Relaxed structures from a DFT study of an O vacancy near the interface of SiO2 on Si(110)

They can include metastable forms and reference structures, such as a clean host or a free molecule. Learned potentials proposed many of the starting structures, and made any amorphous part.

A periodic cell (H12O145Si304, charge +1, net moment 1 μB), relaxed in HSE06:
461
Lattice="10.8886 11.5491 0 -10.8886 11.5491 0 -0.1241 0.8352 31.0585" pbc="T T T"
Si 1.458 4.118 0.573
Si 1.512 11.885 0.636
Si 7.901 13.721 0.649
Si 1.555 15.7 0.608
Si 2.837 6.043 0.697
Si -2.947 6.094 0.656
Si 1.435 7.918 0.672
Si 2.728 9.88 0.722
Si -9.429 11.871 0.676
Si -2.911 17.629 0.712
Si 2.894 17.636 0.737
Si 1.451 19.47 0.687
Si 6.686 8.023 0.841
Si -8.171 9.899 0.754
Si -2.854 9.943 0.839
Si 8.029 9.946 0.801
Si 6.585 11.78 0.84
Si -2.993 13.704 0.845
Si 2.906 13.779 0.797
Si -4.221 8.046 0.882
Si -4.304 11.773 0.924
Si -8.082 13.775 0.891
Si 6.656 15.698 0.874
Si -4.204 15.697 0.958
Si -0.034 0.299 2.529
Si -1.417 2.209 2.459
Si -0.02 4.135 2.464
Si -1.398 6.062 2.472
Si 0.028 11.84 2.52
Si -1.341 13.755 2.526
Si 0.044 15.684 2.481
Si -1.348 17.602 2.495
Si -0.016 7.967 2.552
Si -1.356 9.918 2.634
Si -0.008 19.532 2.558
Si -1.385 21.459 2.625
Si 4.035 6.058 2.717
Si -6.924 9.877 2.747
Si 3.985 9.893 2.71
Si 4.086 17.608 2.746
Si -5.506 8.012 2.812
Si 5.367 7.998 2.758
Si -5.599 11.798 2.825
Si 5.335 11.807 2.786
Si 4.054 13.768 2.813
Si -5.538 15.687 2.838
Si 5.4 15.68 2.814
Si -6.87 13.766 2.859
Si 1.262 4.138 4.49
Si -2.713 6.057 4.48
Si 1.28 7.974 4.538
Si -9.62 11.832 4.529
Si 1.3 11.83 4.529
Si -2.712 13.752 4.495
Si 8.17 13.751 4.473
Si 1.297 15.685 4.509
Si -2.71 17.601 4.477
Si 1.283 19.519 4.549
Si 2.629 6.053 4.576
Si -4.062 7.986 4.629
Si 6.811 7.974 4.59
Si -8.278 9.9 4.623
Si -2.708 9.911 4.575
Si 2.632 9.894 4.595
Si 8.164 9.9 4.567
Si -4.079 11.825 4.599
Si 6.81 11.824 4.591
Si 2.635 13.759 4.636
Si -4.061 15.68 4.621
Si 6.832 15.68 4.624
Si 2.65 17.607 4.584
Si -8.289 13.763 4.67
Si -1.398 2.199 6.432
Si -0.054 4.132 6.441
Si -1.401 6.058 6.442
Si -1.391 13.748 6.449
Si -0.044 15.679 6.444
Si -1.399 17.601 6.442
Si -0.05 0.275 6.473
Si 4.047 6.046 6.466
Si -5.47 7.979 6.512
Si -0.044 7.974 6.48
Si 5.416 7.968 6.487
Si -6.841 9.904 6.494
Si -1.385 9.905 6.505
Si 4.054 9.898 6.475
Si -5.474 11.83 6.498
Si -0.036 11.827 6.468
Si 5.419 11.826 6.487
Si -6.841 13.756 6.519
Si 4.058 13.755 6.503
Si -5.468 15.676 6.506
Si 5.425 15.678 6.505
Si 4.056 17.601 6.479
Si -0.046 19.518 6.485
Si -1.394 21.445 6.497
Si 1.332 4.125 8.359
Si 2.698 6.046 8.389
Si -2.764 6.054 8.368
Si -4.121 7.977 8.434
Si 1.343 7.972 8.388
Si 6.767 7.97 8.413
Si -8.188 9.899 8.421
Si -2.762 9.899 8.41
Si 2.703 9.896 8.399
Si 8.125 9.894 8.404
Si -9.55 11.823 8.386
Si -4.119 11.824 8.415
Si 1.346 11.824 8.381
Si 6.772 11.822 8.404
Si -2.759 13.747 8.371
Si 8.129 13.748 8.361
Si -8.196 13.75 8.426
Si 2.7 13.751 8.411
Si -4.116 15.672 8.419
Si 1.338 15.674 8.362
Si 6.774 15.675 8.419
Si -2.763 17.598 8.365
Si 2.702 17.598 8.397
Si 1.343 19.521 8.394
Si -1.385 2.195 10.275
Si -0.032 4.126 10.279
Si 4.059 6.046 10.31
Si -1.387 6.053 10.277
Si -0.019 7.97 10.312
Si 5.418 7.97 10.339
Si -6.832 9.895 10.35
Si -1.378 9.893 10.311
Si 4.06 9.893 10.323
Si -10.915 11.818 10.305
Si -5.476 11.819 10.333
Si -0.023 11.818 10.299
Si 5.416 11.818 10.32
Si -6.835 13.745 10.338
Si -1.383 13.743 10.282
Si 4.059 13.745 10.326
Si -5.475 15.669 10.333
Si -0.027 15.673 10.279
Si 5.415 15.671 10.333
Si -1.383 17.599 10.274
Si 4.061 17.598 10.319
Si -0.017 19.52 10.318
Si -1.379 21.44 10.307
Si -5.472 7.974 10.359
Si 1.331 4.126 12.201
Si 2.698 6.046 12.221
Si -2.744 6.05 12.201
Si 1.339 7.969 12.245
Si -2.728 9.891 12.234
Si 2.7 9.891 12.241
Si 8.162 9.89 12.229
Si -9.556 11.809 12.235
Si -4.097 11.805 12.234
Si 1.335 11.808 12.225
Si 6.796 11.806 12.221
Si -8.211 13.741 12.237
Si -2.746 13.737 12.201
Si 2.683 13.739 12.226
Si 8.144 13.74 12.196
Si -4.096 15.669 12.233
Si 1.338 15.673 12.199
Si 6.791 15.671 12.235
Si -2.738 17.596 12.195
Si 2.7 17.597 12.23
Si -4.099 7.98 12.276
Si 6.794 7.976 12.255
Si -8.189 9.894 12.275
Si 1.34 19.52 12.253
Si -1.361 2.184 14.092
Si -0.025 4.117 14.119
Si -1.386 6.051 14.112
Si 4.091 6.057 14.116
Si -5.465 11.812 14.146
Si 5.428 11.814 14.129
Si -6.813 13.722 14.121
Si -1.361 13.731 14.095
Si 4.079 13.724 14.11
Si -5.472 15.651 14.141
Si -0.018 15.662 14.114
Si 5.415 15.656 14.142
Si -1.372 17.597 14.102
Si 4.09 17.612 14.129
Si -5.465 7.988 14.209
Si -0.018 7.964 14.176
Si 5.427 7.981 14.18
Si -6.845 9.895 14.223
Si -1.383 9.881 14.162
Si 4.054 9.892 14.171
Si -0.018 11.806 14.15
Si -0.013 19.516 14.185
Si -1.379 21.431 14.16
Si -0.018 23.357 14.16
Si 1.468 4.095 15.941
Si 1.473 15.647 15.936
Si -2.808 6.043 15.978
Si 2.725 6.053 16.009
Si -2.801 9.894 16.044
Si 8.089 9.893 16.037
Si 6.798 11.843 16.034
Si -2.667 13.731 16.029
Si 2.78 13.706 16.044
Si 8.221 13.74 16.023
Si -4.086 15.626 16.035
Si 6.798 15.631 16.038
Si -2.795 17.581 15.961
Si 2.726 17.609 16.024
Si 1.309 7.952 16.132
Si 6.737 7.963 16.146
Si 2.676 9.881 16.095
Si -9.556 11.838 16.097
Si -4.097 11.839 16.051
Si 1.341 11.837 16.077
Si -8.111 13.704 16.058
Si -4.174 7.978 16.19
Si -8.215 9.889 16.172
Si 1.307 19.507 16.151
Si 0.192 4.186 17.846
Si -1.373 5.927 17.793
Si 0.186 15.732 17.833
Si -1.375 17.476 17.786
Si -1.239 2.326 17.924
Si 4.054 5.957 17.935
Si -1.453 9.958 17.94
Si -1.231 13.865 17.925
Si -1.468 21.506 17.947
Si -0.196 7.954 17.985
Si 4.027 9.914 18.032
Si -5.426 11.778 17.993
Si -0.014 11.806 18.02
Si 5.457 11.775 17.962
Si -6.755 13.714 17.993
Si 4.131 13.713 17.982
Si -5.413 15.633 17.983
Si 5.473 15.637 17.988
Si 4.052 17.514 17.955
Si -0.205 19.502 17.998
Si -0.042 23.362 18.028
Si 5.317 7.904 18.086
Si -5.598 7.928 18.156
Si -6.9 9.962 18.161
O -2.284 5.505 19.109
O -2.251 14.302 19.149
O 8.626 14.309 19.145
O -2.286 17.049 19.1
H -7.652 13.732 19.185
H 3.23 13.716 19.171
O 1.028 4.332 19.276
O 3.129 5.925 19.292
O -2.332 10.097 19.332
O 8.54 10.102 19.339
O -4.451 11.693 19.319
O 6.413 11.688 19.299
O 1.011 15.877 19.267
O 3.123 17.456 19.308
O 3.116 10.101 19.395
O -10.034 11.59 19.393
O 0.92 11.577 19.362
O -4.494 15.652 19.36
O 6.39 15.659 19.364
O 6.093 7.684 19.542
O -7.765 10.277 19.546
O -4.788 7.672 19.588
Si -2.919 4.136 19.699
Si -2.915 15.679 19.692
Si 1.937 5.322 20.185
Si -3.436 10.844 20.236
Si 7.424 10.849 20.229
Si 1.924 16.849 20.188
Si 0.297 7.902 20.269
Si -9.13 10.647 20.349
Si 1.835 10.579 20.252
Si 0.303 19.443 20.279
O 1.075 6.559 20.76
O 1.042 9.264 20.751
O 1.071 18.092 20.77
O 1.056 20.8 20.76
H -1.024 7.901 20.922
H -1.016 19.447 20.938
Si -4.748 8.186 21.112
Si 6.103 8.188 21.067
O -4.19 9.7 21.092
O 6.657 9.704 21.074
O -2.609 4.147 21.26
O -2.777 11.886 21.28
O 8.065 11.896 21.281
O -2.611 15.7 21.255
O 2.54 4.511 21.435
O 2.511 16.001 21.419
O 2.256 11.361 21.585
O 4.626 8.213 21.743
O -8.977 11.441 21.744
O -6.224 8.232 21.789
O -3.899 18.757 22.031
O -3.873 7.215 22.088
O -7.817 13.639 22.332
O 3.261 13.609 22.322
O -5.911 15.477 22.354
O 4.981 15.576 22.357
Si -7.512 15.217 22.497
Si 3.401 15.213 22.48
Si -2.155 4.6 22.718
Si 2.196 12.474 22.738
Si -2.148 16.142 22.713
O -1.684 6.154 22.811
Si -3.132 12.368 22.779
Si 7.69 12.389 22.772
O 0.732 13.166 22.821
O -4.224 13.546 22.809
O 6.612 13.58 22.787
O -1.71 17.709 22.827
Si -8.822 12.528 22.928
O -0.925 3.702 23.222
O -0.885 15.261 23.187
Si -2.799 18.844 23.221
Si -2.764 7.267 23.284
Si 4.435 8.348 23.344
O 0.693 1.672 23.431
Si -6.401 8.357 23.391
Si -4.774 14.94 23.385
Si 6.094 14.981 23.384
O -2.474 20.436 23.387
O -2.423 8.857 23.454
O 6.996 11.174 23.549
O -1.775 12.809 23.522
O 9.029 12.805 23.549
O -3.505 4.379 23.606
O -3.8 11.156 23.575
O -3.496 15.915 23.603
O 3.232 9.338 23.714
Si -0.484 13.767 23.705
O -7.613 9.336 23.755
O 4.064 6.885 23.948
H 0.429 21.22 23.913
Si -0.694 2.283 23.962
O 2.962 4.026 24.03
O -5.02 8.918 24.038
O 5.823 8.909 23.979
H 0.335 9.631 24.007
O 2.924 15.547 24.002
O 4.113 18.444 23.994
Si 7.216 9.716 24.149
Si -3.611 9.703 24.203
O -8.215 11.788 24.236
O 2.543 11.781 24.167
Si 2.384 10.262 24.736
O 0.855 21.429 24.743
O -3.06 6.854 24.841
O 0.828 9.831 24.802
Si -8.463 10.273 24.761
O -5.519 14.807 24.828
O 5.331 14.824 24.817
O -3.11 18.478 24.804
Si -6.97 15.344 25.321
Si 3.872 15.341 25.307
Si 3.597 6.698 25.491
Si 3.579 18.256 25.511
O -0.796 2.537 25.567
O 1.975 18.508 25.6
O 2.006 6.931 25.66
O 7.587 9.907 25.711
O -3.256 9.925 25.762
O -0.617 7.137 25.94
O -0.64 18.763 25.91
O 4.041 5.242 26.043
O 3.96 16.781 26.047
Si -2.133 18.179 26.037
O -1.858 4.879 26.129
Si -2.094 6.477 26.089
H 6.671 12.24 26.243
O -1.957 16.539 26.154
O 4.391 7.849 26.291
O -7.985 10.07 26.295
O 2.934 10.067 26.255
H -4.228 12.24 26.261
O -7.608 14.252 26.31
O 3.221 14.252 26.294
O -6.568 7.834 26.382
Si -1.437 3.449 26.744
Si 0.796 7.075 26.718
Si 0.792 18.675 26.674
Si -4.101 10.876 26.777
Si 6.793 10.877 26.756
Si 4.101 9.254 27.033
O -5.544 10.227 26.976
O 5.351 10.239 27.013
Si -6.814 9.273 27.076
O -2.779 7.035 27.44
O 8.133 14.354 27.442
Si -1.938 15.64 27.447
O -2.796 18.659 27.44
O -9.501 12.887 27.614
O 1.301 12.93 27.591
O -2.857 14.319 27.592
O 1.026 19.931 27.641
O 0.865 5.837 27.739
O 1.012 8.365 27.654
Si -8.24 13.88 27.734
Si 2.592 13.886 27.719
O 0.825 17.416 27.675
O -0.397 3.622 27.974
O -3.404 10.907 28.232
O 7.534 10.876 28.188
O -0.565 15.384 28.184
O 9.895 12.042 28.383
O -1.045 12.062 28.409
O 2.089 15.248 28.448
O 2.179 3.689 28.476
O -1.201 9.459 28.537
O -1.169 20.988 28.549
Si 0.787 4.506 28.613
O 3.901 8.771 28.577
O -7.037 8.906 28.639
O 3.676 13.111 28.635
O -3.104 16.428 28.577
O -3.543 4.96 28.732
O -7.143 13.108 28.654
Si 0.792 16.166 28.659
Si -3.492 6.556 28.799
Si 0.37 9.217 28.843
Si -10.322 12.149 28.788
Si 0.524 12.156 28.776
Si 7.435 14.914 28.793
Si -3.429 18.11 28.805
O -4.996 7.155 28.887
O 1.117 10.656 28.912
Si -1.969 10.828 28.917
Si 8.956 10.825 28.896
O 5.914 14.391 28.864
O -4.997 18.439 28.897
Si 0.404 20.761 28.861
O -5.134 14.679 29.002
Si -3.57 14.804 28.981
O 1.146 22.195 28.955
Si 4.763 7.872 29.611
Si -6.14 8.009 29.652
Si 4.764 13.648 29.703
Si -6.187 13.704 29.794
O -2.618 6.986 30.107
O 8.277 14.48 30.119
O -2.598 18.465 30.13
O 0.543 4.848 30.175
O -10.199 12.897 30.218
O 0.677 12.903 30.206
O 0.627 16.557 30.207
O 0.51 8.539 30.3
O -2.71 14.418 30.26
O 0.547 20.055 30.303
O 3.751 6.943 30.456
O -2.098 10.915 30.517
O 8.813 10.907 30.495
O 3.753 18.568 30.463
O 5.592 8.875 30.56
H 3.556 10.686 30.645
O 5.459 12.476 30.571
O -5.321 12.59 30.565
O -5.392 9.013 30.67
H -7.338 10.771 30.682
O 3.973 14.64 30.706
O -7.007 14.622 30.808
H -5.18 16.533 30.796
H 5.566 16.594 30.809

A periodic cell (H12O145Si304), relaxed in HSE06:
461
Lattice="10.8886 11.5491 0 -10.8886 11.5491 0 -0.1241 0.8352 31.0585" pbc="T T T"
Si 1.545 4.077 0.535
Si 1.488 15.594 0.475
Si -9.363 11.848 0.627
Si 1.516 11.836 0.627
Si -2.934 13.688 0.594
Si -2.917 17.604 0.635
Si 2.884 6.027 0.69
Si -2.926 6.069 0.654
Si 1.45 7.876 0.696
Si -8.157 9.843 0.723
Si 2.738 9.843 0.731
Si 7.935 13.698 0.654
Si 2.841 17.555 0.653
Si 1.436 19.426 0.677
Si -2.816 9.912 0.811
Si 8.069 9.915 0.814
Si -4.247 11.749 0.829
Si -7.947 13.731 0.755
Si 2.904 13.729 0.772
Si -4.197 15.655 0.843
Si -4.201 8.019 0.867
Si 6.704 8.011 0.857
Si 6.631 11.75 0.855
Si 6.679 15.67 0.87
Si -1.372 2.188 2.449
Si 0.043 4.102 2.434
Si -1.382 13.73 2.426
Si 0.03 15.645 2.411
Si -1.363 17.572 2.449
Si 0.026 0.287 2.5
Si -1.36 6.024 2.457
Si 0.016 11.829 2.497
Si 0.002 7.942 2.566
Si -1.341 9.89 2.624
Si -0.002 19.491 2.556
Si -1.335 21.446 2.619
Si 4.089 6.021 2.705
Si -6.885 9.87 2.704
Si 4.005 9.865 2.713
Si 4.053 17.565 2.682
Si -5.514 7.97 2.776
Si 5.396 7.976 2.777
Si -5.528 11.786 2.764
Si 5.345 11.788 2.778
Si -6.82 13.742 2.787
Si 4.053 13.746 2.792
Si -5.468 15.649 2.781
Si 5.399 15.658 2.794
Si -2.697 13.731 4.445
Si 1.297 4.116 4.474
Si -2.695 6.03 4.461
Si 1.307 7.95 4.541
Si -9.586 11.821 4.511
Si 1.298 11.817 4.507
Si 8.19 13.737 4.456
Si 1.287 15.663 4.458
Si -2.692 17.58 4.457
Si 1.303 19.503 4.533
Si 2.666 6.031 4.56
Si -4.062 7.953 4.597
Si 6.839 7.96 4.6
Si -8.246 9.887 4.586
Si -2.706 9.884 4.556
Si 2.642 9.884 4.592
Si 8.189 9.892 4.554
Si -4.063 11.807 4.578
Si 6.824 11.811 4.582
Si -8.242 13.745 4.613
Si 2.636 13.745 4.618
Si -4.042 15.658 4.601
Si 6.838 15.661 4.605
Si 2.654 17.579 4.552
Si -1.385 2.19 6.42
Si -0.033 4.119 6.423
Si -1.387 6.042 6.428
Si -1.385 13.736 6.412
Si -0.036 15.667 6.414
Si -1.386 17.593 6.426
Si -0.029 0.27 6.455
Si 4.066 6.036 6.461
Si -5.462 7.961 6.49
Si -0.029 7.959 6.476
Si 5.432 7.964 6.49
Si -6.827 9.891 6.473
Si -1.38 9.886 6.49
Si 4.062 9.892 6.478
Si -5.459 11.818 6.478
Si -0.031 11.813 6.453
Si 5.428 11.82 6.481
Si -6.824 13.746 6.489
Si 4.059 13.746 6.491
Si -5.45 15.665 6.488
Si 5.434 15.665 6.491
Si 4.059 17.584 6.455
Si -0.03 19.512 6.471
Si -1.377 21.441 6.489
Si -2.75 13.744 8.346
Si 1.338 15.671 8.344
Si 1.342 4.122 8.351
Si -2.754 6.047 8.357
Si 2.71 6.044 8.385
Si -4.116 7.969 8.419
Si 1.35 7.968 8.391
Si 6.773 7.972 8.42
Si -8.178 9.895 8.404
Si -2.755 9.892 8.4
Si 2.71 9.894 8.41
Si 8.134 9.895 8.397
Si -9.539 11.821 8.375
Si -4.112 11.82 8.403
Si 1.346 11.819 8.375
Si 6.775 11.822 8.404
Si -8.182 13.748 8.403
Si 2.702 13.747 8.403
Si 8.137 13.745 8.351
Si -4.107 15.67 8.409
Si 6.778 15.67 8.41
Si -2.754 17.598 8.356
Si 2.706 17.592 8.381
Si 1.349 19.518 8.386
Si -1.383 2.198 10.269
Si -0.026 4.128 10.273
Si -1.383 6.056 10.273
Si 4.061 6.052 10.315
Si -5.467 7.976 10.348
Si -0.015 7.976 10.316
Si -6.828 9.899 10.339
Si -1.379 9.896 10.311
Si 4.058 9.899 10.348
Si -10.909 11.822 10.296
Si -5.469 11.823 10.327
Si -0.022 11.821 10.297
Si 5.416 11.824 10.324
Si -6.83 13.75 10.327
Si -1.383 13.748 10.267
Si 4.054 13.75 10.326
Si -5.469 15.675 10.329
Si -0.028 15.679 10.268
Si 5.417 15.674 10.327
Si -1.386 17.607 10.275
Si 4.06 17.601 10.31
Si -0.015 19.525 10.311
Si -1.378 21.446 10.306
Si 5.421 7.977 10.35
Si 1.33 4.137 12.202
Si -2.74 6.061 12.198
Si 2.696 6.059 12.229
Si -2.728 9.902 12.239
Si 8.16 9.902 12.232
Si -9.558 11.82 12.23
Si -4.098 11.818 12.238
Si 1.328 11.819 12.233
Si 6.788 11.816 12.232
Si 8.141 13.749 12.191
Si -8.209 13.752 12.232
Si -2.747 13.751 12.19
Si 2.674 13.754 12.229
Si -4.099 15.684 12.239
Si 1.327 15.69 12.198
Si 6.79 15.682 12.234
Si -2.742 17.613 12.204
Si 2.697 17.609 12.225
Si -4.1 7.989 12.273
Si 1.335 7.983 12.257
Si 6.785 7.992 12.275
Si -8.189 9.905 12.267
Si 2.697 9.905 12.279
Si 1.335 19.533 12.252
Si -1.368 2.199 14.088
Si -0.026 4.132 14.123
Si -1.386 6.071 14.115
Si 4.079 6.081 14.134
Si 5.414 11.83 14.144
Si -6.817 13.742 14.123
Si 4.069 13.743 14.116
Si -1.366 13.753 14.087
Si -5.481 15.675 14.15
Si -0.03 15.688 14.12
Si 5.409 15.673 14.142
Si -1.393 17.626 14.126
Si 4.083 17.63 14.13
Si -5.471 8.006 14.204
Si -0.019 7.987 14.194
Si 5.412 8.007 14.208
Si -6.848 9.915 14.217
Si -1.392 9.9 14.181
Si 4.032 9.914 14.238
Si -5.467 11.832 14.155
Si -0.025 11.826 14.162
Si -0.017 19.538 14.189
Si -1.391 21.45 14.169
Si -0.021 23.374 14.159
Si 1.466 4.117 15.95
Si 1.464 15.672 15.943
Si -2.822 6.07 15.972
Si 2.714 6.081 16.033
Si 8.065 9.918 16.045
Si -2.682 13.766 16.012
Si 8.202 13.758 16.012
Si 6.787 15.656 16.041
Si -2.83 17.622 15.989
Si 2.72 17.632 16.031
Si -2.817 9.919 16.066
Si -9.554 11.863 16.095
Si -4.104 11.869 16.07
Si 1.326 11.865 16.099
Si 6.771 11.864 16.055
Si -8.105 13.728 16.069
Si 2.773 13.73 16.056
Si -4.105 15.658 16.052
Si -4.192 8.001 16.193
Si 1.296 7.983 16.165
Si 6.682 8.008 16.201
Si -8.208 9.918 16.173
Si 2.663 9.917 16.201
Si 1.306 19.535 16.153
Si 0.166 4.213 17.838
Si -1.394 5.957 17.788
Si 0.173 15.761 17.838
Si -1.391 17.502 17.798
Si -1.254 2.344 17.901
Si -1.254 13.9 17.902
Si -1.477 21.532 17.941
Si 4.03 5.992 17.973
Si -0.226 7.984 18.006
Si -1.476 9.996 17.971
Si -5.404 11.821 18.04
Si 5.447 11.814 18.007
Si -0.052 11.851 18.025
Si -6.75 13.751 18.016
Si 4.122 13.754 17.998
Si -5.413 15.678 18.02
Si 5.462 15.674 17.997
Si 4.033 17.544 17.974
Si -0.22 19.529 17.986
Si -0.048 23.387 18.02
Si -5.614 7.96 18.167
Si 5.243 7.972 18.175
Si -6.891 10.005 18.168
Si 3.945 10.025 18.225
O -2.306 5.521 19.096
O -2.292 14.317 19.114
O 8.59 14.317 19.106
O -2.276 17.067 19.128
H -7.663 13.763 19.197
H 3.215 13.77 19.183
O 0.971 4.365 19.282
O 3.1 5.911 19.323
O 8.537 10.116 19.337
O 6.431 11.726 19.323
O 0.99 15.903 19.276
O 3.106 17.466 19.328
O -2.316 10.169 19.387
O -10.036 11.631 19.382
O -4.435 11.746 19.373
O 0.823 11.66 19.405
O -4.493 15.699 19.398
O 6.374 15.686 19.377
O -7.768 10.317 19.54
O -4.803 7.713 19.597
O 6.067 7.684 19.59
O 3.097 10.398 19.613
Si -2.929 4.145 19.684
Si -2.906 15.693 19.712
Si 1.883 5.339 20.204
Si 7.432 10.86 20.244
Si 1.887 16.888 20.203
Si 0.275 7.947 20.287
Si -9.138 10.682 20.341
Si -3.425 10.896 20.306
Si 0.267 19.489 20.268
Si 1.7 10.732 20.403
O 1.038 9.301 20.742
O 1.046 20.834 20.722
O 1.047 6.598 20.769
O 1.029 18.137 20.754
H -1.043 7.952 20.946
H -1.052 19.506 20.924
Si -4.77 8.218 21.127
Si 6.101 8.2 21.115
O -4.199 9.729 21.115
O 6.659 9.714 21.08
O -2.57 4.129 21.232
O 8.088 11.89 21.3
O -2.529 15.651 21.26
O -2.773 11.912 21.392
O 2.438 4.51 21.461
O 2.435 16.08 21.476
O -8.974 11.466 21.731
O 4.624 8.241 21.789
O -6.249 8.251 21.8
O 1.73 11.522 21.812
O -3.906 7.226 22.091
O -3.914 18.77 22.081
O 4.864 15.443 22.328
O -5.995 15.517 22.334
O -7.847 13.649 22.366
O 2.881 13.674 22.441
Si -7.586 15.234 22.516
Si 3.264 15.235 22.544
Si -2.194 4.601 22.705
Si -2.183 16.156 22.734
O -1.72 6.156 22.795
Si 7.684 12.373 22.788
O -4.318 13.567 22.793
O 6.597 13.556 22.771
O -1.718 17.715 22.784
Si -3.214 12.401 22.876
Si -8.85 12.524 22.941
Si 1.899 12.551 23.058
O -0.985 3.708 23.265
Si -2.794 7.27 23.286
Si 6.036 14.95 23.343
Si -2.797 18.826 23.269
O 0.665 1.686 23.42
Si -6.44 8.343 23.405
Si 4.441 8.346 23.394
Si -4.854 14.976 23.357
O -0.995 15.282 23.37
O -2.48 20.418 23.44
O -3.593 4.403 23.518
O -2.476 8.862 23.466
O -3.589 15.966 23.534
O -3.909 11.156 23.599
O 6.987 11.155 23.553
O 9 12.807 23.587
O 0.577 13.251 23.715
O -7.672 9.295 23.773
O 3.212 9.302 23.766
O -1.979 12.884 23.792
Si -0.715 2.281 23.978
O 2.9 4.052 24.049
O 4.096 6.873 23.991
O 5.821 8.91 24.037
O 4.105 18.42 24.004
O -5.063 8.903 24.058
O 2.917 15.649 24.079
Si -3.665 9.705 24.216
Si 7.221 9.712 24.19
O -8.243 11.778 24.246
Si -0.812 13.917 24.244
O 2.596 11.762 24.291
H 0.395 9.105 24.61
H 0.392 20.719 24.636
O 0.79 21.589 24.634
O 0.774 9.982 24.655
O -3.052 6.834 24.845
Si 2.363 10.236 24.778
Si -8.506 10.265 24.764
O -5.576 14.835 24.808
O 5.328 14.822 24.802
O -3.055 18.4 24.83
Si -7.022 15.348 25.331
Si 3.896 15.354 25.343
Si 3.599 6.698 25.525
Si 3.611 18.242 25.541
O -0.777 2.522 25.585
O 1.999 6.969 25.634
O 7.596 9.939 25.742
O 2.009 18.487 25.656
O -3.286 9.92 25.77
O -0.598 7.128 25.936
O -0.591 18.667 25.918
O -1.831 4.864 26.14
O 3.98 5.231 26.082
Si -2.081 6.459 26.089
O -1.827 16.397 26.054
O 4.022 16.781 26.104
Si -2.075 17.995 26.056
O -8.007 10.029 26.292
O 2.871 9.996 26.302
H -4.204 12.252 26.298
H 6.66 12.262 26.275
O -7.647 14.229 26.295
O 3.271 14.215 26.286
O -6.521 7.843 26.369
O 4.376 7.83 26.359
Si -1.398 14.902 26.54
Si 0.812 7.009 26.727
Si 0.807 18.559 26.731
Si -1.425 3.427 26.758
Si -4.105 10.882 26.798
Si 6.772 10.893 26.775
O -5.566 10.264 26.991
O 5.317 10.261 26.969
Si -6.809 9.271 27.072
Si 4.087 9.254 27.067
O -2.758 7.021 27.439
O -2.697 14.306 27.352
O 8.138 14.335 27.441
O -2.743 18.54 27.419
O -9.493 12.821 27.599
O 1.419 12.79 27.579
O 0.918 5.717 27.657
O 1.015 8.257 27.714
Si -8.225 13.806 27.729
Si 2.682 13.787 27.715
O 0.887 17.291 27.698
O 0.999 19.832 27.69
O -0.307 15.045 27.756
O -0.4 3.575 28.004
O -3.378 10.864 28.238
O 7.496 10.881 28.217
O -0.981 11.984 28.356
O 9.885 12.01 28.369
O 2.188 3.593 28.513
O -1.187 9.394 28.532
O 2.201 15.134 28.475
Si 0.798 15.934 28.536
O -1.205 20.963 28.517
Si 0.816 4.438 28.61
O -7.027 8.88 28.629
O 3.884 8.859 28.625
O -7.108 13.025 28.601
O 3.783 13.01 28.609
O -3.505 4.941 28.732
Si -3.376 14.857 28.725
O -3.49 16.452 28.678
Si -3.476 6.537 28.796
Si -10.329 12.094 28.769
Si 0.583 12.072 28.759
O -4.894 14.326 28.838
Si 7.463 14.895 28.803
Si -3.462 18.048 28.773
O -4.985 7.119 28.87
Si 0.372 9.139 28.882
O 1.14 10.564 28.943
Si -1.932 10.782 28.899
Si 8.936 10.8 28.89
O 5.944 14.382 28.888
O -4.971 18.636 28.865
Si 0.355 20.708 28.865
O 1.12 22.133 28.936
Si -6.134 7.971 29.634
Si 4.779 7.954 29.63
Si -6.046 13.584 29.68
Si 4.816 13.586 29.707
O -2.604 6.972 30.103
O -2.538 14.443 30.065
O 8.311 14.461 30.124
O 0.518 16.279 30.099
O -2.592 18.479 30.084
O 0.587 4.855 30.155
O -10.194 12.847 30.195
O 0.712 12.837 30.18
O 0.489 8.477 30.345
O 0.471 20.039 30.327
O 3.774 6.977 30.442
O 3.75 18.524 30.423
O -2.032 10.871 30.502
O 8.829 10.88 30.493
O 5.54 8.956 30.639
H -7.337 10.681 30.642
O -5.354 12.415 30.553
O 5.533 12.428 30.571
O -5.377 8.96 30.658
H 3.559 10.675 30.651
O -6.851 14.56 30.69
O 3.995 14.552 30.707
H -5.284 16.56 30.776
H 5.595 16.556 30.798
